Relaxed crystal structures

Mn4Si7 (P-4c2), relaxed in PBEsol:
{"group": "P-4c2", "cell": {"a": 5.448, "c": 17.195}, "sites": [["Mn", "2a", 0, 0, 0.25], ["Mn", "2c", 0, 0, 0], ["Mn", "4h", 0.5, 0.5, 0.13], ["Mn", "4i", 0, 0.5, 0.0651], ["Mn", "4i", 0, 0.5, 0.3083], ["Si", "4e", 0.3332, 0.3332, 0.25], ["Si", "8j", 0.1595, 0.3205, 0.6824], ["Si", "8j", 0.1557, 0.1998, 0.3873], ["Si", "8j", 0.2306, 0.346, 0.9613]]}
